Relaxed crystal structures

Zn3Mo2N4 (P-3m1), relaxed in r2SCAN:
{"group": "P-3m1", "cell": {"a": 2.912, "c": 13.018}, "sites": [["Zn", "1a", 0, 0, 0], ["Zn", "2c", 0, 0, 0.4103], ["Mo", "2d", "1/3", "2/3", 0.2053], ["N", "2d", "1/3", "2/3", 0.6957], ["N", "2d", "1/3", "2/3", 0.8938]]}

Zn3Mo2N4 (R-3m), relaxed in r2SCAN:
{"group": "R-3m", "cell": {"a": 2.92, "c": 41.39}, "sites": [["Zn", "3a", 0, 0, 0], ["Zn", "6c", 0, 0, 0.472], ["Mo", "6c", 0, 0, 0.7311], ["N", "6c", 0, 0, 0.3666], ["N", "6c", 0, 0, 0.4268]]}

Zn3Mo2N4 (R3m), relaxed in r2SCAN:
{"group": "R3m", "cell": {"a": 2.923, "c": 40.028}, "sites": [["N", "3a", 0, 0, 0], ["Mo", "3a", 0, 0, 0.6993], ["N", "3a", 0, 0, 0.063], ["Zn", "3a", 0, 0, 0.1096], ["N", "3a", 0, 0, 0.4747], ["Mo", "3a", 0, 0, 0.8408], ["N", "3a", 0, 0, 0.5393], ["Zn", "3a", 0, 0, 0.2424], ["Zn", "3a", 0, 0, 0.3009]]}

Zn3Mo2N4 (P3m1), relaxed in r2SCAN:
{"group": "P3m1", "cell": {"a": 2.926, "c": 13.669}, "sites": [["Mo", "1a", 0, 0, 0], ["N", "1b", "1/3", "2/3", 0.0885], ["Zn", "1b", "1/3", "2/3", 0.226], ["N", "1c", "2/3", "1/3", 0.3157], ["Mo", "1a", 0, 0, 0.4126], ["N", "1c", "2/3", "1/3", 0.5007], ["Zn", "1c", "2/3", "1/3", 0.6394], ["Zn", "1c", "2/3", "1/3", 0.8111], ["N", "1b", "1/3", "2/3", 0.9039]]}

Zn3Mo2N4 (P3m1), relaxed in r2SCAN:
{"group": "P3m1", "cell": {"a": 2.922, "c": 106.854}, "sites": [["Mo", "1c", "2/3", "1/3", 0], ["N", "1b", "1/3", "2/3", 0.9878], ["N", "1b", "1/3", "2/3", 0.0113], ["Zn", "1b", "1/3", "2/3", 0.0289], ["Mo", "1a", 0, 0, 0.0528], ["N", "1c", "2/3", "1/3", 0.0405], ["N", "1c", "2/3", "1/3", 0.0641], ["Zn", "1c", "2/3", "1/3", 0.0817], ["Mo", "1a", 0, 0, 0.1056], ["N", "1b", "1/3", "2/3", 0.0932], ["N", "1b", "1/3", "2/3", 0.1169], ["Zn", "1b", "1/3", "2/3", 0.1345], ["Mo", "1a", 0, 0, 0.1583], ["N", "1c", "2/3", "1/3", 0.146], ["N", "1c", "2/3", "1/3", 0.1697], ["Zn", "1c", "2/3", "1/3", 0.1873], ["Mo", "1a", 0, 0, 0.2111], ["N", "1b", "1/3", "2/3", 0.1987], ["N", "1b", "1/3", "2/3", 0.2225], ["Zn", "1b", "1/3", "2/3", 0.2401], ["Mo", "1a", 0, 0, 0.2639], ["N", "1c", "2/3", "1/3", 0.2515], ["N", "1c", "2/3", "1/3", 0.2752], ["Zn", "1c", "2/3", "1/3", 0.2928], ["Mo", "1a", 0, 0, 0.3167], ["N", "1b", "1/3", "2/3", 0.3042], ["N", "1b", "1/3", "2/3", 0.328], ["Zn", "1b", "1/3", "2/3", 0.3456], ["Mo", "1a", 0, 0, 0.3694], ["N", "1c", "2/3", "1/3", 0.357], ["N", "1c", "2/3", "1/3", 0.3808], ["Zn", "1c", "2/3", "1/3", 0.3984], ["Mo", "1a", 0, 0, 0.4222], ["N", "1b", "1/3", "2/3", 0.4098], ["N", "1b", "1/3", "2/3", 0.4335], ["Zn", "1b", "1/3", "2/3", 0.4511], ["Mo", "1a", 0, 0, 0.4749], ["N", "1c", "2/3", "1/3", 0.4625], ["N", "1c", "2/3", "1/3", 0.4863], ["Zn", "1c", "2/3", "1/3", 0.5039], ["Mo", "1a", 0, 0, 0.5277], ["N", "1b", "1/3", "2/3", 0.5153], ["N", "1b", "1/3", "2/3", 0.539], ["Zn", "1b", "1/3", "2/3", 0.5567], ["Mo", "1a", 0, 0, 0.5805], ["N", "1c", "2/3", "1/3", 0.5681], ["N", "1c", "2/3", "1/3", 0.5918], ["Zn", "1c", "2/3", "1/3", 0.6094], ["Mo", "1a", 0, 0, 0.6332], ["N", "1b", "1/3", "2/3", 0.6208], ["N", "1b", "1/3", "2/3", 0.6446], ["Zn", "1b", "1/3", "2/3", 0.6622], ["Mo", "1a", 0, 0, 0.686], ["N", "1c", "2/3", "1/3", 0.6736], ["N", "1c", "2/3", "1/3", 0.6973], ["Zn", "1c", "2/3", "1/3", 0.715], ["Mo", "1a", 0, 0, 0.7387], ["N", "1b", "1/3", "2/3", 0.7263], ["N", "1b", "1/3", "2/3", 0.75], ["Zn", "1b", "1/3", "2/3", 0.7677], ["Mo", "1a", 0, 0, 0.7915], ["N", "1c", "2/3", "1/3", 0.779], ["N", "1c", "2/3", "1/3", 0.8027], ["Zn", "1c", "2/3", "1/3", 0.8206], ["Zn", "1b", "1/3", "2/3", 0.8393], ["Zn", "1a", 0, 0, 0.8585], ["Zn", "1c", "2/3", "1/3", 0.8778], ["Zn", "1b", "1/3", "2/3", 0.8974], ["Zn", "1a", 0, 0, 0.9168], ["Zn", "1c", "2/3", "1/3", 0.9362], ["Zn", "1b", "1/3", "2/3", 0.9556], ["Zn", "1a", 0, 0, 0.9753]]}

Zn3Mo2N4 (P31m), relaxed in r2SCAN:
{"group": "P31m", "cell": {"a": 5.23, "c": 13.392}, "sites": [["Mo", "3c", 0.2848, 0, 0], ["N", "1a", 0, 0, 0.8886], ["N", "2b", "1/3", "2/3", 0.9081], ["N", "3c", 0.6658, 0, 0.0854], ["Zn", "3c", 0.6389, 0, 0.2269], ["N", "1a", 0, 0, 0.2995], ["N", "2b", "1/3", "2/3", 0.318], ["Mo", "3c", 0.2848, 0, 0.4107], ["N", "3c", 0.6651, 0, 0.4959], ["Zn", "3c", 0.6416, 0, 0.6381], ["Zn", "3c", 0.642, 0, 0.8148]]}

Zn3Mo2N4 (P3m1), relaxed in r2SCAN:
{"group": "P3m1", "cell": {"a": 2.92, "c": 13.367}, "sites": [["Mo", "1c", "2/3", "1/3", 0], ["N", "1b", "1/3", "2/3", 0.0903], ["Zn", "1b", "1/3", "2/3", 0.231], ["N", "1c", "2/3", "1/3", 0.3228], ["Mo", "1a", 0, 0, 0.4218], ["N", "1c", "2/3", "1/3", 0.5121], ["Zn", "1c", "2/3", "1/3", 0.6546], ["Zn", "1a", 0, 0, 0.8038], ["N", "1b", "1/3", "2/3", 0.902]]}

Zn3Mo2N4 (R3m), no spin, relaxed in r2SCAN:
{"group": "R3m", "cell": {"a": 2.921, "c": 40.075}, "sites": [["Mo", "3a", 0, 0, 0], ["N", "3a", 0, 0, 0.3634], ["Zn", "3a", 0, 0, 0.4104], ["N", "3a", 0, 0, 0.7741], ["Mo", "3a", 0, 0, 0.1405], ["N", "3a", 0, 0, 0.8373], ["Zn", "3a", 0, 0, 0.8848], ["Zn", "3a", 0, 0, 0.6012], ["N", "3a", 0, 0, 0.3007]]}

Zn3Mo2N4 (P-3m1), relaxed in r2SCAN:
{"group": "P-3m1", "cell": {"a": 2.921, "c": 13.393}, "sites": [["Zn", "1a", 0, 0, 0], ["N", "2d", "1/3", "2/3", 0.1028], ["Mo", "2d", "1/3", "2/3", 0.8014], ["N", "2d", "1/3", "2/3", 0.2882], ["Zn", "2d", "1/3", "2/3", 0.429]]}

Zn3Mo2N4 (R-3m), relaxed in r2SCAN:
{"group": "R-3m", "cell": {"a": 2.903, "c": 38.322}, "sites": [["Zn", "3a", 0, 0, 0], ["N", "6c", 0, 0, 0.3695], ["Mo", "6c", 0, 0, 0.7365], ["N", "6c", 0, 0, 0.4369], ["Zn", "6c", 0, 0, 0.1403]]}

Zn3Mo2N4 (P63mc), relaxed in r2SCAN:
{"group": "P6_3mc", "cell": {"a": 2.917, "c": 26.767}, "sites": [["Mo", "2b", "2/3", "1/3", 0], ["N", "2b", "1/3", "2/3", 0.0452], ["Zn", "2b", "1/3", "2/3", 0.1155], ["N", "2b", "2/3", "1/3", 0.1613], ["Mo", "2a", 0, 0, 0.2108], ["N", "2b", "2/3", "1/3", 0.2559], ["Zn", "2b", "2/3", "1/3", 0.3271], ["Zn", "2a", 0, 0, 0.4021], ["N", "2b", "2/3", "1/3", 0.451]]}

Zn3Mo2N4 (P3m1), relaxed in r2SCAN:
{"group": "P3m1", "cell": {"a": 2.917, "c": 26.888}, "sites": [["Zn", "1a", 0, 0, 0], ["Zn", "1a", 0, 0, 0.4265], ["Zn", "1b", "1/3", "2/3", 0.2123], ["Zn", "1b", "1/3", "2/3", 0.7143], ["Zn", "1c", "2/3", "1/3", 0.6416], ["Zn", "1c", "2/3", "1/3", 0.7871], ["Mo", "1a", 0, 0, 0.3266], ["Mo", "1a", 0, 0, 0.5264], ["Mo", "1a", 0, 0, 0.9029], ["Mo", "1b", "1/3", "2/3", 0.1147], ["N", "1a", 0, 0, 0.0698], ["N", "1a", 0, 0, 0.1639], ["N", "1b", "1/3", "2/3", 0.2817], ["N", "1b", "1/3", "2/3", 0.3742], ["N", "1c", "2/3", "1/3", 0.4788], ["N", "1c", "2/3", "1/3", 0.5711], ["N", "1c", "2/3", "1/3", 0.8582], ["N", "1c", "2/3", "1/3", 0.9525]]}
